Relaxed surfaces of ZnNi3N (Pm-3m)

Miller indices refer to the conventional cell with roughly a = 3.7 Å. A slab's termination, or an adsorbate's site, needn't be the most stable one. Unless it was free, the lattice is the bulk crystal's, which may come from another functional.

A (100) slab with NNi2 beyond the crystal's formula (N4Ni11Zn3), relaxed in r2SCAN:
18
Lattice="3.7247 0 0 0 3.7247 0 0 0 25.1541" pbc="T T F"
N 1.862 1.862 6.948
Ni 1.862 0 7.099
Ni 0 1.862 7.099
Ni 1.862 1.862 8.844
Zn 0 0 8.853
Ni 1.862 0 10.708
Ni 0 1.862 10.708
N 1.862 1.862 10.717
Zn 0 0 12.577
Ni 1.862 1.862 12.577
Ni 1.862 0 14.446
Ni 0 1.862 14.446
N 1.862 1.862 14.437
Zn 0 0 16.301
Ni 1.862 1.862 16.31
Ni 1.862 0 18.055
Ni 0 1.862 18.055
N 1.862 1.862 18.206

A (100) slab with Zn4 beyond the crystal's formula (N6Ni18Zn10), relaxed in r2SCAN:
34
Lattice="3.7247 0 0 0 7.4494 0 0 0 28.8788" pbc="T T F"
N 1.753 5.485 8.814
Zn 1.753 0.065 8.917
Ni 3.615 5.63 8.899
Zn 3.615 2.01 9.021
Ni 1.753 3.692 9.09
Ni 1.753 1.777 10.654
Ni 1.753 5.611 10.727
Zn 3.615 3.803 10.794
Zn 3.615 7.382 10.816
N 1.753 1.854 12.535
Ni 3.615 1.875 12.518
Ni 1.753 3.712 12.556
N 1.753 5.578 12.605
Ni 1.753 7.442 12.552
Ni 3.615 5.558 12.671
Zn 3.615 0 14.439
Ni 1.753 1.835 14.398
Zn 3.615 3.725 14.439
Ni 1.753 5.614 14.481
Ni 3.615 1.892 16.207
Ni 1.753 0.007 16.327
N 1.753 1.871 16.274
Ni 1.753 3.737 16.323
N 1.753 5.596 16.344
Ni 3.615 5.574 16.361
Zn 3.615 0.068 18.063
Zn 3.615 3.646 18.085
Ni 1.753 1.838 18.152
Ni 1.753 5.673 18.225
Ni 1.753 3.757 19.788
Zn 3.615 5.439 19.858
Ni 3.615 1.82 19.98
Zn 1.753 7.385 19.962
N 1.753 1.964 20.065
